Relaxed structures from a DFT study of the reaction Sn (adatom) + Ga (top layer) → Sn (top layer) + Ga (adatom) (an adatom's exchange into the top layer) on clean GaAs(110)

They can include metastable forms and reference structures, such as a clean host or a free molecule. Learned potentials proposed many of the starting structures, and made any amorphous part.

A slab (As30Ga30H12Sn), relaxed in r2SCAN+rVV10 with the first 24 atoms held:
73
Lattice="11.9806 0 0 0 11.2954 0 0 0 25" pbc="T T F"
H 0 0.529 6.033
H 3.994 0.529 6.033
H 7.987 0.529 6.033
H 1.997 3.73 6
H 5.99 3.73 6
H 9.984 3.73 6
H 0 6.176 6.033
H 3.994 6.176 6.033
H 7.987 6.176 6.033
H 1.997 9.378 6
H 5.99 9.378 6
H 9.984 9.378 6
As 0 1.412 7.282
As 3.994 1.412 7.282
As 7.987 1.412 7.282
Ga 1.997 2.824 7.282
Ga 5.99 2.824 7.282
Ga 9.984 2.824 7.282
As 0 7.06 7.282
As 3.994 7.06 7.282
As 7.987 7.06 7.282
Ga 1.997 8.472 7.282
Ga 5.99 8.472 7.282
Ga 9.984 8.472 7.282
Ga 0 5.577 9.248
Ga 3.995 5.562 9.228
Ga 7.986 5.562 9.228
Ga 0 11.227 9.248
Ga 3.98 11.223 9.246
Ga 8.001 11.223 9.246
As 1.989 4.154 9.304
As 5.99 4.151 9.281
As 9.991 4.154 9.304
As 1.989 9.808 9.297
As 5.991 9.829 9.277
As 9.991 9.808 9.297
Ga 5.99 2.694 11.222
As 3.994 6.994 11.227
As 7.986 6.994 11.228
Ga 5.99 8.421 11.244
As 0 1.27 11.306
As 3.977 1.302 11.274
As 8.004 1.302 11.273
Ga 1.985 2.721 11.276
Ga 9.996 2.721 11.276
As 0 6.979 11.281
Ga 1.998 8.403 11.281
Ga 9.982 8.403 11.281
As 5.99 4.086 13.173
Ga 4.048 5.522 13.184
Ga 7.934 5.522 13.184
As 5.99 9.925 13.214
As 2.006 4.157 13.27
As 9.975 4.157 13.27
Ga 0.001 5.554 13.3
As 2.052 9.797 13.321
As 9.929 9.797 13.321
Ga 4.005 0.067 13.433
Ga 7.976 0.067 13.433
Ga 0 11.18 13.396
Ga 5.99 8.103 14.725
Ga 2.023 2.327 14.873
Ga 9.956 2.327 14.874
Ga 1.952 7.937 14.869
Ga 10.029 7.937 14.869
Ga 5.988 2.926 15.342
As 4.094 6.768 15.352
As 7.888 6.769 15.352
As -0.001 1.156 15.501
As 4.069 1.29 15.548
As 7.91 1.291 15.548
As 0 6.684 15.536
Sn 5.99 5.202 16.961

A slab (As30Ga30H12Sn), relaxed in r2SCAN+rVV10 with the first 24 atoms held:
73
Lattice="11.9806 0 0 0 11.2954 0 0 0 25" pbc="T T F"
H 0 0.529 6.033
H 3.994 0.529 6.033
H 7.987 0.529 6.033
H 1.997 3.73 6
H 5.99 3.73 6
H 9.984 3.73 6
H 0 6.176 6.033
H 3.994 6.176 6.033
H 7.987 6.176 6.033
H 1.997 9.378 6
H 5.99 9.378 6
H 9.984 9.378 6
As 0 1.412 7.282
As 3.994 1.412 7.282
As 7.987 1.412 7.282
Ga 1.997 2.824 7.282
Ga 5.99 2.824 7.282
Ga 9.984 2.824 7.282
As 0 7.06 7.282
As 3.994 7.06 7.282
As 7.987 7.06 7.282
Ga 1.997 8.472 7.282
Ga 5.99 8.472 7.282
Ga 9.984 8.472 7.282
Ga 3.994 5.564 9.237
Ga 7.99 5.565 9.238
Ga 11.978 5.565 9.238
Ga -0.001 11.225 9.242
Ga 3.994 11.227 9.243
Ga 7.988 11.225 9.242
As 9.984 4.149 9.303
As 1.995 4.154 9.297
As 5.992 4.154 9.297
As 2 9.817 9.286
As 5.988 9.817 9.287
As 9.984 9.81 9.292
As 0.018 6.976 11.248
As 7.969 6.975 11.249
Ga 2.014 8.391 11.246
Ga 5.974 8.391 11.247
Ga 9.984 8.367 11.245
As 3.994 1.317 11.276
As 7.988 1.309 11.273
As 11.979 1.31 11.274
Ga 1.993 2.734 11.274
Ga 5.994 2.733 11.273
Ga 9.983 2.73 11.29
As 3.994 6.954 11.255
As 9.985 4.241 13.207
As 1.991 4.177 13.266
As 5.996 4.178 13.265
Ga 0.004 5.629 13.316
Ga 3.993 5.592 13.324
Ga 7.985 5.628 13.318
As 2.004 9.807 13.252
As 5.982 9.806 13.252
As 9.984 9.767 13.258
Ga 3.993 11.238 13.334
Ga 8.007 11.184 13.296
Ga 11.959 11.184 13.296
Ga 2.001 7.981 14.822
Ga 5.985 7.98 14.822
Ga 9.984 7.957 14.849
Ga 2.018 2.381 14.885
Ga 5.967 2.383 14.885
Ga 9.986 2.932 15.195
As 8.059 1.248 15.295
As 11.912 1.241 15.301
As 3.993 1.135 15.515
As 0.013 6.785 15.502
As 3.993 6.786 15.49
As 7.974 6.785 15.503
Sn 9.982 1.481 17.36

A slab (As30Ga30H12Sn), relaxed in r2SCAN+rVV10 with the first 24 atoms held:
73
Lattice="11.9806 0 0 0 11.2954 0 0 0 25" pbc="T T F"
H 0 0.529 6.033
H 3.994 0.529 6.033
H 7.987 0.529 6.033
H 1.997 3.73 6
H 5.99 3.73 6
H 9.984 3.73 6
H 0 6.176 6.033
H 3.994 6.176 6.033
H 7.987 6.176 6.033
H 1.997 9.378 6
H 5.99 9.378 6
H 9.984 9.378 6
As 0 1.412 7.282
As 3.994 1.412 7.282
As 7.987 1.412 7.282
Ga 1.997 2.824 7.282
Ga 5.99 2.824 7.282
Ga 9.984 2.824 7.282
As 0 7.06 7.282
As 3.994 7.06 7.282
As 7.987 7.06 7.282
Ga 1.997 8.472 7.282
Ga 5.99 8.472 7.282
Ga 9.984 8.472 7.282
Ga 3.994 5.563 9.224
Ga 7.993 5.574 9.243
Ga 11.975 5.573 9.242
Ga 3.994 11.213 9.231
Ga 7.994 11.222 9.249
Ga 11.974 11.222 9.248
As 9.984 4.15 9.304
As 1.99 4.16 9.291
As 5.997 4.16 9.291
As 1.99 9.812 9.292
As 5.997 9.812 9.292
As 9.984 9.805 9.297
As 3.993 1.328 11.231
Ga 1.975 2.719 11.249
Ga 6.012 2.719 11.249
As 3.993 6.998 11.215
As 7.991 1.291 11.292
As 11.977 1.291 11.292
Ga 9.984 2.721 11.278
As 7.997 6.969 11.271
As 11.97 6.969 11.271
Ga 1.978 8.399 11.267
Ga 6.008 8.398 11.267
Ga 9.983 8.412 11.29
As 1.99 4.121 13.23
As 5.998 4.121 13.23
Ga 3.994 5.528 13.162
As 9.984 4.155 13.27
Ga 0.014 5.561 13.305
Ga 7.974 5.56 13.306
As 2.008 9.82 13.285
As 5.979 9.82 13.285
As 9.984 9.85 13.302
Ga 3.994 11.29 13.284
Ga 0.018 11.281 13.415
Ga 7.97 11.28 13.415
Ga 1.926 7.946 14.805
Ga 6.059 7.945 14.805
Ga 9.983 7.978 14.816
Ga 9.984 2.363 14.901
Ga 1.996 2.566 15.142
Ga 5.99 2.565 15.141
As 3.993 6.744 15.337
As 3.993 1.125 15.441
As 8.012 6.742 15.492
As 11.955 6.742 15.493
As 0.017 1.205 15.566
As 7.971 1.206 15.566
Sn 3.993 4.009 16.474

A slab (As30Ga30H12Sn), relaxed in r2SCAN+rVV10 with the first 24 atoms held:
73
Lattice="11.9806 0 0 0 11.2954 0 0 0 25" pbc="T T F"
H 0 0.529 6.033
H 3.994 0.529 6.033
H 7.987 0.529 6.033
H 1.997 3.73 6
H 5.99 3.73 6
H 9.984 3.73 6
H 0 6.176 6.033
H 3.994 6.176 6.033
H 7.987 6.176 6.033
H 1.997 9.378 6
H 5.99 9.378 6
H 9.984 9.378 6
As 0 1.412 7.282
As 3.994 1.412 7.282
As 7.987 1.412 7.282
Ga 1.997 2.824 7.282
Ga 5.99 2.824 7.282
Ga 9.984 2.824 7.282
As 0 7.06 7.282
As 3.994 7.06 7.282
As 7.987 7.06 7.282
Ga 1.997 8.472 7.282
Ga 5.99 8.472 7.282
Ga 9.984 8.472 7.282
Ga 0.003 5.565 9.233
Ga 3.991 5.565 9.233
Ga 7.987 5.574 9.244
Ga 4.003 11.222 9.245
Ga 7.987 11.227 9.245
Ga 11.971 11.222 9.245
As 1.997 4.152 9.288
As 5.994 4.158 9.299
As 9.98 4.158 9.299
As 1.997 9.822 9.282
As 5.997 9.808 9.294
As 9.978 9.808 9.294
Ga 1.997 2.704 11.239
As -0.001 6.982 11.241
As 3.994 6.982 11.241
Ga 1.997 8.407 11.248
As 4.007 1.312 11.27
As 7.987 1.297 11.287
As 11.968 1.312 11.27
Ga 5.998 2.736 11.274
Ga 9.976 2.736 11.274
As 7.987 6.96 11.278
Ga 5.995 8.391 11.267
Ga 9.979 8.39 11.267
As 1.997 4.126 13.19
Ga 0.039 5.563 13.249
Ga 3.956 5.563 13.248
As 1.997 9.887 13.222
As 5.979 4.16 13.279
As 9.997 4.16 13.279
Ga 7.988 5.563 13.326
As 5.961 9.809 13.277
As 10.015 9.809 13.277
Ga 0.006 0.017 13.38
Ga 3.989 0.016 13.381
Ga 7.988 11.202 13.355
Ga 6.017 7.967 14.835
Ga 9.956 7.968 14.836
Ga 1.997 8.065 14.756
Ga 5.987 2.319 14.859
Ga 9.987 2.319 14.86
As 0.054 6.798 15.413
As 3.94 6.797 15.414
As 7.987 1.135 15.491
As 4.011 1.152 15.546
As 11.963 1.151 15.545
As 7.987 6.746 15.516
Sn 1.996 2.94 15.565
Ga 1.997 5.456 17.2
